Relaxed crystal structures

V2B2P (P-6m2), relaxed in r2SCAN:
{"group": "P-6m2", "cell": {"a": 3.033, "c": 6.155}, "sites": [["V", "2g", 0, 0, 0.2629], ["P", "1c", "1/3", "2/3", 0], ["B", "1d", "1/3", "2/3", 0.5], ["B", "1f", "2/3", "1/3", 0.5]]}

TiVB2P (P3m1), relaxed in r2SCAN:
{"group": "P3m1", "cell": {"a": 3.06, "c": 6.4}, "sites": [["V", "1a", 0, 0, 0.252], ["Ti", "1a", 0, 0, 0.7271], ["P", "1b", "1/3", "2/3", 0.006], ["B", "1b", "1/3", "2/3", 0.4836], ["B", "1c", "2/3", "1/3", 0.4847]]}

TiBeP2 (P3m1), relaxed in r2SCAN:
{"group": "P3m1", "cell": {"a": 3.505, "c": 5.802}, "sites": [["Ti", "1a", 0, 0, 0], ["P", "1b", "1/3", "2/3", 0.2667], ["P", "1c", "2/3", "1/3", 0.754], ["Be", "1c", "2/3", "1/3", 0.3871]]}

V2BeBP (P-6m2), relaxed in r2SCAN:
{"group": "P-6m2", "cell": {"a": 3.165, "c": 6.018}, "sites": [["V", "2g", 0, 0, 0.2571], ["P", "1c", "1/3", "2/3", 0], ["Be", "1d", "1/3", "2/3", 0.5], ["B", "1f", "2/3", "1/3", 0.5]]}

Nb2BeBP (P-6m2), relaxed in r2SCAN:
{"group": "P-6m2", "cell": {"a": 3.293, "c": 6.606}, "sites": [["Nb", "2g", 0, 0, 0.257], ["P", "1c", "1/3", "2/3", 0], ["Be", "1d", "1/3", "2/3", 0.5], ["B", "1f", "2/3", "1/3", 0.5]]}

Zr2BP (R-3m), relaxed in r2SCAN:
{"group": "R-3m", "cell": {"a": 3.58, "c": 17.897}, "sites": [["B", "3a", 0, 0, 0], ["P", "3b", 0, 0, 0.5], ["Zr", "6c", 0, 0, 0.2574]]}

ZrNbB2P (P3m1), relaxed in r2SCAN:
{"group": "P3m1", "cell": {"a": 3.239, "c": 6.896}, "sites": [["Nb", "1a", 0, 0, 0.2455], ["Zr", "1a", 0, 0, 0.7246], ["P", "1b", "1/3", "2/3", 0.0018], ["B", "1b", "1/3", "2/3", 0.4779], ["B", "1c", "2/3", "1/3", 0.4797]]}

TiVB2P (R3m), relaxed in r2SCAN:
{"group": "R3m", "cell": {"a": 3.077, "c": 19.329}, "sites": [["V", "3a", 0, 0, 0], ["Ti", "3a", 0, 0, 0.1533], ["P", "3a", 0, 0, 0.5835], ["B", "3a", 0, 0, 0.7432], ["B", "3a", 0, 0, 0.4074]]}

HfTaB2P (P3m1), relaxed in r2SCAN:
{"group": "P3m1", "cell": {"a": 3.216, "c": 6.81}, "sites": [["Ta", "1a", 0, 0, 0.246], ["Hf", "1a", 0, 0, 0.7256], ["P", "1b", "1/3", "2/3", -0.0009], ["B", "1b", "1/3", "2/3", 0.4804], ["B", "1c", "2/3", "1/3", 0.4827]]}

Nb2BeBP (P-6m2), relaxed in r2SCAN:
{"group": "P-6m2", "cell": {"a": 3.295, "c": 13.196}, "sites": [["Nb", "1a", 0, 0, 0], ["Nb", "2g", 0, 0, 0.2447], ["Nb", "1b", 0, 0, 0.5], ["B", "2h", "1/3", "2/3", 0.1228], ["Be", "2i", "2/3", "1/3", 0.1234], ["P", "2h", "1/3", "2/3", 0.3732]]}

Nb2BeBP (Pmm2), relaxed in r2SCAN:
{"group": "Pmm2", "cell": {"a": 3.255, "b": 3.3, "c": 5.805}, "sites": [["Nb", "1a", 0, 0, 0], ["Nb", "1c", 0.5, 0, 0.4796], ["B", "1d", 0.5, 0.5, 0.1522], ["Be", "1b", 0, 0.5, 0.3115], ["P", "1b", 0, 0.5, 0.6747]]}
